Relaxed structures from a DFT study of the Ga vacancy at the As core of the 30° Shockley partial in GaAs (F-43m)

They can include metastable forms and reference structures, such as a clean host or a free molecule. Learned potentials proposed many of the starting structures, and made any amorphous part.

The defect in the dipole's cell (As288Ga287, charge -1), relaxed in r2SCAN:
575
Lattice="21.4436 -19.6645 0.9696 20.3312 19.6645 -0.8532 0 0 16.0337" pbc="T T T"
As 12.49 9.375 -0.359
Ga 28.73 10.276 -0.294
As 17.182 6.115 -0.183
As 24.154 6.135 -0.151
Ga 19.505 6.936 -0.152
Ga 26.459 6.961 -0.207
As 19.493 9.392 -0.163
As 26.438 9.418 -0.209
Ga 14.824 10.195 -0.232
Ga 21.813 10.218 -0.158
As 14.856 12.661 -0.204
Ga 24.146 13.507 -0.157
As 21.908 2.854 -0.072
Ga 24.213 3.679 -0.099
As 21.83 12.674 -0.123
Ga 17.189 13.478 -0.13
As 24.196 15.962 -0.083
Ga 22.017 0.401 0.044
As 17.256 15.936 -0.042
Ga 19.588 16.773 -0.015
As 12.802 -0.479 0.098
Ga 26.863 -2.859 0.238
Ga 12.981 -2.906 0.306
As 29.299 -6.949 0.405
Ga 10.712 -6.137 0.421
As 10.695 -3.703 0.397
As 31.645 -3.592 0.397
Ga 31.626 -6.076 0.498
As 8.409 -6.947 0.596
Ga 6.18 -2.854 0.687
Ga 34.001 -2.812 0.865
Ga 3.917 0.464 0.939
As 6.183 -0.375 0.979
As 41.221 -0.427 1.109
Ga 38.932 0.408 1.168
As 4.2 2.898 1.223
As 34.16 -0.368 1.283
Ga 6.565 3.654 1.344
As 6.639 6.119 1.386
Ga 34.484 3.752 1.506
As 34.523 6.195 1.533
Ga 8.991 6.893 1.557
Ga 11.33 10.235 1.618
As 11.413 2.778 1.71
As 32.185 3 1.674
As 13.682 6.111 1.726
Ga 29.906 7.021 1.668
As 29.89 9.464 1.686
As 9.401 -0.524 1.812
Ga 13.719 3.65 1.805
Ga 27.675 3.69 1.848
As 27.621 6.149 1.788
Ga 16.008 6.933 1.807
As 16.002 9.393 1.786
As 22.964 9.395 1.843
Ga 18.328 10.21 1.839
Ga 25.273 10.22 1.805
As 25.272 12.67 1.837
As 18.414 2.85 1.905
As 25.379 2.861 1.909
Ga 20.729 3.666 1.917
As 20.673 6.121 1.861
Ga 22.987 6.941 1.853
As 18.35 12.668 1.875
Ga 20.673 13.491 1.892
As 23.217 -0.42 2.045
As 30.042 -0.409 1.955
Ga 18.528 0.399 2.048
Ga 25.516 0.406 2.008
As 20.732 15.948 1.976
Ga 23.056 16.784 1.951
As 16.221 -0.423 2.072
Ga 11.613 0.337 2.084
As 18.725 -16.793 2.213
Ga 21.036 -15.959 2.186
As 21.046 -3.686 2.185
Ga 16.403 -2.869 2.207
Ga 23.357 -2.872 2.19
As 21.105 -13.505 2.257
Ga 16.497 -12.668 2.311
Ga 23.424 -12.683 2.272
As 16.504 -10.22 2.328
As 23.452 -10.228 2.294
Ga 18.812 -9.406 2.289
Ga 25.78 -9.423 2.34
As 18.794 -6.955 2.267
As 25.773 -6.964 2.309
Ga 14.157 -6.151 2.342
Ga 21.104 -6.138 2.256
As 14.123 -3.709 2.303
As 28.056 -3.683 2.285
Ga 30.376 -2.823 2.322
Ga 11.865 -9.382 2.441
As 11.842 -6.929 2.444
Ga 28.099 -6.142 2.381
Ga 9.531 -2.861 2.407
Ga 32.168 0.658 2.378
As 30.453 -10.285 2.486
As 32.796 -6.948 2.537
Ga 7.24 -6.159 2.619
As 7.257 -3.722 2.679
Ga 35.138 -6.159 2.759
As 35.193 -3.699 2.846
Ga 37.55 -2.896 2.941
As 2.862 -0.414 2.971
Ga 0.566 0.414 3.037
Ga 7.541 0.421 2.991
As 37.787 -0.441 3.153
Ga 35.505 0.365 3.248
As 7.778 2.853 3.347
As 35.611 2.856 3.46
Ga 33.372 7.011 3.549
Ga 10.164 3.585 3.627
As 10.165 6.069 3.609
Ga 31.078 3.858 3.687
As 31.045 6.274 3.675
Ga 12.493 6.924 3.704
As 12.498 9.399 3.654
Ga 28.736 10.243 3.716
As 14.919 2.841 3.847
As 28.837 2.868 3.84
As 17.185 6.119 3.828
Ga 26.461 6.958 3.799
As 19.49 9.391 3.846
As 26.432 9.409 3.798
Ga 14.83 10.215 3.779
As 14.853 12.679 3.808
As 21.908 2.853 3.931
Ga 17.24 3.663 3.895
Ga 24.211 3.673 3.907
As 24.155 6.128 3.854
Ga 19.506 6.935 3.86
Ga 21.808 10.211 3.852
As 21.82 12.667 3.888
Ga 17.187 13.486 3.883
Ga 24.133 13.492 3.86
As 24.177 15.95 3.94
As 19.747 -0.419 4.043
Ga 22.044 0.4 4.033
Ga 28.911 0.384 3.978
As 17.244 15.942 3.977
Ga 19.576 16.774 3.997
As 26.627 -0.422 4.055
Ga 15.038 0.391 4.073
As 22.177 -16.786 4.185
Ga 17.574 -15.967 4.234
Ga 24.499 -15.948 4.209
As 17.583 -3.692 4.203
As 24.537 -3.695 4.217
Ga 19.88 -2.87 4.178
As 12.723 -0.442 4.172
As 17.639 -13.509 4.297
As 24.582 -13.495 4.281
Ga 19.949 -12.686 4.268
Ga 26.92 -12.696 4.35
As 19.969 -10.23 4.29
Ga 15.35 -9.412 4.343
Ga 22.284 -9.412 4.293
As 15.332 -6.969 4.326
As 22.272 -6.958 4.269
Ga 17.633 -6.143 4.27
Ga 24.592 -6.149 4.297
Ga 12.933 -2.884 4.288
Ga 26.853 -2.868 4.253
As 13.04 -10.215 4.412
As 26.955 -10.232 4.36
As 29.304 -6.945 4.411
As 31.663 -3.589 4.401
Ga 29.292 -9.423 4.464
Ga 10.675 -6.115 4.468
Ga 31.634 -6.075 4.503
As 10.626 -3.649 4.467
As 8.388 -6.976 4.602
Ga 6.163 -2.899 4.736
Ga 34.043 -2.848 4.857
As 6.333 -0.435 4.937
Ga 32.252 0.655 4.862
Ga 4.045 0.43 4.984
As 41.163 -0.425 5.134
Ga 38.872 0.41 5.205
As 4.235 2.885 5.228
As 34.374 -0.432 5.278
Ga 6.584 3.698 5.32
As 6.641 6.152 5.4
Ga 34.504 3.759 5.481
As 34.529 6.2 5.533
As 32.221 2.982 5.637
Ga 8.99 6.925 5.574
Ga 11.333 10.25 5.631
As 11.378 2.777 5.727
As 13.675 6.104 5.74
Ga 29.898 7.016 5.709
As 29.888 9.452 5.712
Ga 13.716 3.637 5.818
Ga 27.664 3.689 5.827
As 27.613 6.145 5.798
Ga 16.005 6.928 5.817
As 15.998 9.389 5.794
Ga 18.325 10.204 5.848
Ga 25.271 10.205 5.815
As 30.24 -0.35 5.949
As 18.433 2.852 5.915
As 25.369 2.857 5.919
Ga 20.742 3.668 5.927
As 20.679 6.121 5.87
Ga 22.99 6.937 5.859
As 22.961 9.389 5.853
As 18.346 12.661 5.883
As 25.262 12.654 5.852
Ga 20.666 13.485 5.902
As 16.304 -0.428 6.043
Ga 18.591 0.401 6.033
Ga 25.477 0.402 6.043
As 20.718 15.941 5.984
Ga 23.033 16.781 5.964
As 23.188 -0.424 6.066
As 18.71 -16.79 6.226
Ga 21.025 -15.958 6.198
As 21.05 -3.689 6.195
Ga 16.416 -2.879 6.195
Ga 23.357 -2.875 6.201
Ga 11.621 0.365 6.246
As 21.1 -13.502 6.267
Ga 16.504 -12.672 6.315
Ga 23.42 -12.676 6.284
As 16.508 -10.226 6.336
As 23.452 -10.221 6.304
Ga 18.815 -9.409 6.298
As 18.796 -6.958 6.276
As 25.781 -6.953 6.318
Ga 14.167 -6.167 6.33
Ga 21.105 -6.142 6.265
As 14.129 -3.719 6.26
As 28.079 -3.664 6.29
Ga 30.404 -2.786 6.32
Ga 11.878 -9.437 6.429
Ga 25.781 -9.412 6.353
As 11.868 -7.001 6.413
Ga 28.111 -6.129 6.388
As 30.455 -10.263 6.501
As 32.795 -6.937 6.551
Ga 7.236 -6.204 6.636
Ga 9.533 -3.002 6.597
As 7.232 -3.767 6.723
Ga 35.136 -6.151 6.78
As 35.181 -3.69 6.882
Ga 37.534 -2.88 6.963
As 2.845 -0.416 6.952
Ga 0.565 0.42 7.017
Ga 7.332 0.43 7.026
As 37.708 -0.419 7.207
As 9.51 -0.614 7.262
Ga 35.411 0.445 7.336
As 7.753 2.851 7.331
As 35.592 2.905 7.48
As 10.155 6.069 7.618
Ga 33.37 6.994 7.561
Ga 10.154 3.586 7.658
Ga 31.078 3.736 7.676
As 31.064 6.189 7.678
Ga 12.489 6.922 7.717
As 12.496 9.398 7.663
Ga 28.725 10.236 7.732
As 28.807 2.888 7.84
As 17.192 6.126 7.836
Ga 26.454 6.944 7.813
As 26.428 9.395 7.809
Ga 14.831 10.209 7.789
As 14.859 12.671 7.816
Ga 28.995 0.442 7.913
As 14.943 2.841 7.853
As 21.908 2.851 7.946
Ga 17.253 3.673 7.9
Ga 24.212 3.673 7.92
As 24.148 6.125 7.867
Ga 19.512 6.938 7.868
As 19.49 9.392 7.857
Ga 21.807 10.208 7.863
As 21.812 12.663 7.9
Ga 17.192 13.484 7.891
Ga 24.123 13.482 7.873
As 26.695 -0.411 8.033
As 17.256 15.94 7.979
As 24.146 15.935 7.951
Ga 19.588 16.775 8.01
As 12.97 -0.472 8.126
As 19.732 -0.42 8.071
Ga 15.214 0.399 8.052
Ga 22.027 0.398 8.057
As 22.181 -16.783 8.186
Ga 24.509 -15.951 8.203
As 17.583 -3.696 8.204
As 24.545 -3.688 8.227
Ga 19.879 -2.871 8.184
Ga 17.573 -15.961 8.251
As 17.636 -13.504 8.311
As 24.583 -13.497 8.285
Ga 19.948 -12.684 8.28
As 19.97 -10.228 8.301
Ga 15.345 -9.424 8.348
Ga 22.286 -9.409 8.305
As 15.329 -6.979 8.326
As 22.276 -6.955 8.279
Ga 17.63 -6.148 8.277
Ga 24.597 -6.145 8.308
Ga 13.002 -2.932 8.277
Ga 26.863 -2.861 8.255
Ga 26.918 -12.69 8.364
As 13.032 -10.226 8.431
As 26.953 -10.229 8.375
As 29.299 -6.943 8.426
As 31.646 -3.589 8.415
Ga 29.29 -9.419 8.48
Ga 10.74 -6.304 8.465
Ga 31.628 -6.073 8.518
As 10.768 -3.899 8.456
As 8.398 -6.996 8.616
Ga 6.114 -2.905 8.757
Ga 34.003 -2.809 8.882
As 6.139 -0.436 8.959
Ga 3.903 0.441 9.012
As 41.214 -0.426 9.138
Ga 38.927 0.409 9.19
As 4.213 2.885 9.238
As 34.161 -0.365 9.299
Ga 6.576 3.679 9.32
As 6.636 6.135 9.411
Ga 34.483 3.752 9.524
As 34.521 6.194 9.553
Ga 8.988 6.904 9.595
Ga 11.33 10.239 9.644
As 11.419 2.784 9.723
As 32.184 3 9.692
As 13.685 6.113 9.745
Ga 29.905 7.01 9.691
As 29.892 9.449 9.714
As 9.593 -0.633 9.793
Ga 13.731 3.652 9.819
As 27.619 6.143 9.81
Ga 16.01 6.935 9.826
As 16.002 9.394 9.807
Ga 25.276 10.215 9.823
As 18.423 2.851 9.931
As 25.378 2.859 9.929
Ga 20.735 3.669 9.939
Ga 27.674 3.685 9.868
As 20.676 6.123 9.882
Ga 22.989 6.941 9.872
As 22.965 9.394 9.863
Ga 18.328 10.209 9.86
As 18.348 12.667 9.898
As 25.276 12.666 9.858
Ga 20.67 13.489 9.918
As 30.04 -0.408 9.973
Ga 25.515 0.404 10.027
As 20.725 15.945 10.005
Ga 23.047 16.779 9.991
As 16.294 -0.431 10.104
As 23.215 -0.42 10.066
Ga 11.791 0.36 10.076
Ga 18.58 0.401 10.073
As 18.722 -16.791 10.232
Ga 21.033 -15.959 10.205
As 21.047 -3.686 10.204
Ga 16.439 -2.881 10.206
Ga 23.358 -2.872 10.209
As 21.103 -13.503 10.276
Ga 16.496 -12.67 10.329
Ga 23.424 -12.684 10.292
As 16.503 -10.222 10.348
As 23.45 -10.228 10.315
Ga 18.812 -9.407 10.307
As 18.794 -6.956 10.285
As 25.772 -6.965 10.333
Ga 14.18 -6.184 10.34
Ga 21.104 -6.138 10.273
As 14.168 -3.743 10.264
As 28.054 -3.683 10.305
Ga 30.375 -2.823 10.34
Ga 25.779 -9.424 10.37
Ga 28.097 -6.141 10.402
Ga 9.594 -3.025 10.4
Ga 32.166 0.658 10.394
As 30.453 -10.277 10.514
Ga 11.884 -9.444 10.468
As 11.882 -7.01 10.48
As 32.796 -6.945 10.559
Ga 7.249 -6.176 10.641
As 7.272 -3.734 10.707
Ga 35.137 -6.158 10.78
Ga 7.509 0.391 10.847
As 35.191 -3.698 10.865
Ga 37.547 -2.895 10.961
As 2.839 -0.422 11.022
Ga 0.552 0.416 11.071
As 37.781 -0.44 11.173
Ga 35.5 0.366 11.267
As 7.797 2.81 11.303
As 35.609 2.857 11.479
As 10.163 6.023 11.627
Ga 33.376 7.003 11.579
Ga 10.178 3.519 11.691
Ga 31.079 3.856 11.708
As 31.047 6.271 11.698
Ga 12.482 6.898 11.729
As 12.493 9.38 11.674
Ga 28.74 10.255 11.741
As 17.182 6.114 11.846
Ga 26.464 6.964 11.82
As 26.44 9.418 11.817
Ga 14.822 10.203 11.8
As 14.848 12.67 11.828
As 14.907 2.825 11.867
As 28.837 2.866 11.86
Ga 17.23 3.659 11.917
Ga 24.214 3.677 11.927
As 24.159 6.133 11.874
Ga 19.505 6.936 11.88
As 19.494 9.392 11.866
Ga 21.814 10.218 11.874
As 21.835 12.674 11.909
Ga 17.181 13.48 11.904
Ga 24.153 13.506 11.884
Ga 28.91 0.384 11.997
As 21.912 2.855 11.952
As 17.238 15.938 11.997
As 24.217 15.962 11.961
Ga 19.568 16.771 12.02
As 19.755 -0.418 12.083
As 26.625 -0.421 12.075
Ga 15.076 0.381 12.08
Ga 22.05 0.402 12.061
As 22.178 -16.785 12.201
Ga 24.506 -15.954 12.215
As 17.582 -3.692 12.227
As 24.534 -3.693 12.239
Ga 12.99 -2.921 12.226
Ga 19.879 -2.869 12.199
As 12.788 -0.482 12.155
Ga 17.571 -15.965 12.253
As 17.635 -13.506 12.318
As 24.582 -13.501 12.299
Ga 19.945 -12.684 12.287
As 19.965 -10.228 12.31
Ga 22.281 -9.41 12.312
As 15.333 -6.964 12.35
As 22.268 -6.956 12.289
Ga 17.634 -6.142 12.289
Ga 24.589 -6.147 12.318
Ga 26.85 -2.867 12.272
Ga 26.926 -12.719 12.386
As 26.957 -10.249 12.389
Ga 15.35 -9.409 12.365
As 29.301 -6.947 12.432
As 10.703 -3.698 12.447
As 31.66 -3.59 12.42
As 13.047 -10.226 12.455
Ga 29.289 -9.425 12.489
Ga 10.706 -6.149 12.473
Ga 31.631 -6.076 12.523
As 8.407 -6.959 12.626
Ga 6.209 -2.862 12.782
Ga 34.04 -2.849 12.876
Ga 32.251 0.653 12.879
As 6.433 -0.4 12.962
Ga 4.099 0.42 12.992
As 41.147 -0.428 13.158
Ga 38.861 0.411 13.227
As 4.23 2.871 13.24
As 34.372 -0.433 13.297
Ga 6.594 3.591 13.317
As 6.658 6.074 13.424
Ga 34.505 3.758 13.504
As 34.531 6.199 13.562
Ga 8.994 6.892 13.589
Ga 11.327 10.235 13.648
As 11.279 2.492 13.742
As 32.222 2.98 13.656
Ga 29.902 7.025 13.728
As 29.893 9.464 13.733
Ga 13.613 3.508 13.834
Ga 27.667 3.693 13.846
As 13.633 6.015 13.753
As 27.617 6.151 13.817
Ga 15.969 6.883 13.833
As 15.982 9.356 13.81
Ga 25.306 10.264 13.832
As 18.429 2.854 13.934
As 25.372 2.86 13.937
Ga 20.741 3.675 13.945
As 20.687 6.132 13.887
Ga 23.002 6.96 13.877
As 22.99 9.421 13.87
Ga 18.313 10.188 13.865
As 18.343 12.65 13.899
As 25.34 12.734 13.866
Ga 20.667 13.481 13.918
As 30.24 -0.351 13.966
As 20.726 15.938 13.998
Ga 23.047 16.776 13.976
As 16.277 -0.429 14.082
As 23.189 -0.422 14.092
Ga 11.292 -0.16 14.143
Ga 18.569 0.402 14.063
Ga 25.479 0.405 14.065
As 18.71 -16.789 14.243
Ga 21.026 -15.957 14.214
As 21.042 -3.687 14.22
Ga 16.397 -2.88 14.216
Ga 23.351 -2.873 14.222
As 21.098 -13.501 14.284
Ga 16.502 -12.665 14.337
Ga 23.418 -12.676 14.297
As 23.451 -10.221 14.32
Ga 18.812 -9.403 14.319
As 18.79 -6.952 14.301
As 25.78 -6.956 14.337
Ga 21.1 -6.139 14.286
As 14.107 -3.695 14.288
As 28.078 -3.664 14.308
Ga 30.402 -2.786 14.338
As 16.505 -10.217 14.362
Ga 25.781 -9.416 14.371
Ga 14.166 -6.138 14.351
Ga 28.108 -6.128 14.406
Ga 9.823 -2.464 14.444
As 30.452 -10.288 14.517
Ga 11.878 -9.41 14.462
As 11.868 -6.968 14.453
As 32.791 -6.948 14.568
Ga 7.328 -6.043 14.653
As 7.471 -3.55 14.718
Ga 35.131 -6.158 14.797
As 35.176 -3.696 14.899
As 2.858 -0.419 14.941
Ga 37.528 -2.884 14.98
Ga 0.574 0.421 15.02
As 37.702 -0.422 15.226
As 7.78 0.231 15.223
Ga 35.407 0.443 15.355
As 7.752 2.77 15.392
As 35.594 2.902 15.499
As 10.151 6.01 15.622
Ga 33.368 7.008 15.584
Ga 10.173 3.505 15.653
Ga 31.081 3.739 15.693
As 31.067 6.193 15.694
Ga 12.478 6.891 15.723
Ga 28.998 0.444 15.93
As 14.907 2.824 15.866
As 28.81 2.891 15.857
Ga 17.226 3.66 15.911
As 19.716 -0.417 16.095
As 26.698 -0.409 16.05
Ga 15.072 0.379 16.051
As 22.186 -16.783 16.2
Ga 24.511 -15.945 16.214
As 17.56 -3.686 16.235
As 24.545 -3.687 16.243
Ga 19.861 -2.868 16.207
Ga 17.574 -15.96 16.268
As 17.637 -13.503 16.328
As 24.583 -13.494 16.296
Ga 19.947 -12.683 16.297
As 19.97 -10.227 16.318
Ga 22.285 -9.409 16.32
As 22.275 -6.955 16.296
Ga 17.619 -6.137 16.302
Ga 24.596 -6.143 16.322
Ga 26.927 -12.715 16.369
As 26.957 -10.247 16.384
Ga 15.339 -9.402 16.372
As 15.314 -6.954 16.357
As 13.028 -10.206 16.459
Ga 29.289 -9.427 16.49
